Relaxed surfaces of Sc2GeS (R-3m)

Miller indices refer to the conventional cell with roughly a = 3.8 Å, c = 19.0 Å. A slab's termination, or an adsorbate's site, needn't be the most stable one. Unless it was free, the lattice is the bulk crystal's, which may come from another functional.

A (10-14) slab with O added as an adsorbate (Ge8OS8Sc16), relaxed in RPBE with the first 16 atoms held:
33
Lattice="7.6303 0 0 0 7.7628 0 0 0 23.0694" pbc="T T F"
Ge 1.908 2.056 5.959
Ge 5.723 2.056 5.959
S 1.908 5.989 6.186
S 5.723 5.989 6.186
Sc 0 4.042 6.316
Sc 3.815 4.042 6.316
Sc 0 0.131 6.363
Sc 3.815 0.131 6.363
Sc 1.908 2.072 8.88
Sc 5.723 2.072 8.88
Sc 1.908 5.942 8.894
Sc 5.723 5.942 8.894
S 0 0.127 8.957
S 3.815 0.127 8.957
Ge 0 4.001 8.959
Ge 3.815 4.001 8.959
Sc 3.815 0.085 11.646
S 1.887 1.999 11.575
S 5.742 1.999 11.575
Sc 0 0.052 11.673
Sc 3.815 3.935 11.668
Sc 0 3.981 11.667
Ge 1.929 5.91 11.66
Ge 5.701 5.91 11.66
Sc 1.788 2.017 14.153
Sc 5.841 2.017 14.153
S 3.815 3.661 14.257
Sc 2.022 5.857 14.347
Sc 5.606 5.856 14.347
S 0 3.936 14.399
Ge 7.629 0.034 14.633
Ge 3.815 0.376 14.778
O 3.814 6.313 15.276

A (10-14) slab with O added as an adsorbate (Ge8OS8Sc16), relaxed in RPBE with the first 16 atoms held:
33
Lattice="7.6303 0 0 0 7.7628 0 0 0 23.0694" pbc="T T F"
Ge 1.908 2.056 5.959
Ge 5.723 2.056 5.959
S 1.908 5.989 6.186
S 5.723 5.989 6.186
Sc 0 4.042 6.316
Sc 3.815 4.042 6.316
Sc 0 0.131 6.363
Sc 3.815 0.131 6.363
Sc 1.908 2.072 8.88
Sc 5.723 2.072 8.88
Sc 1.908 5.942 8.894
Sc 5.723 5.942 8.894
S 0 0.127 8.957
S 3.815 0.127 8.957
Ge 0 4.001 8.959
Ge 3.815 4.001 8.959
S 1.908 1.978 11.626
S 5.723 2.016 11.563
Ge 5.723 5.846 11.61
Sc 3.845 0.053 11.65
Sc 7.601 0.053 11.65
Sc 0.04 3.938 11.672
Sc 3.776 3.938 11.672
Ge 1.908 5.924 11.66
Sc 5.723 2.163 14.118
Sc 5.723 5.568 14.237
Sc 1.908 1.744 14.27
Sc 1.908 5.994 14.348
S 0.083 3.847 14.408
S 3.732 3.847 14.408
Ge 4.207 0.009 14.578
Ge 7.238 0.009 14.578
O 1.908 0.035 15.26
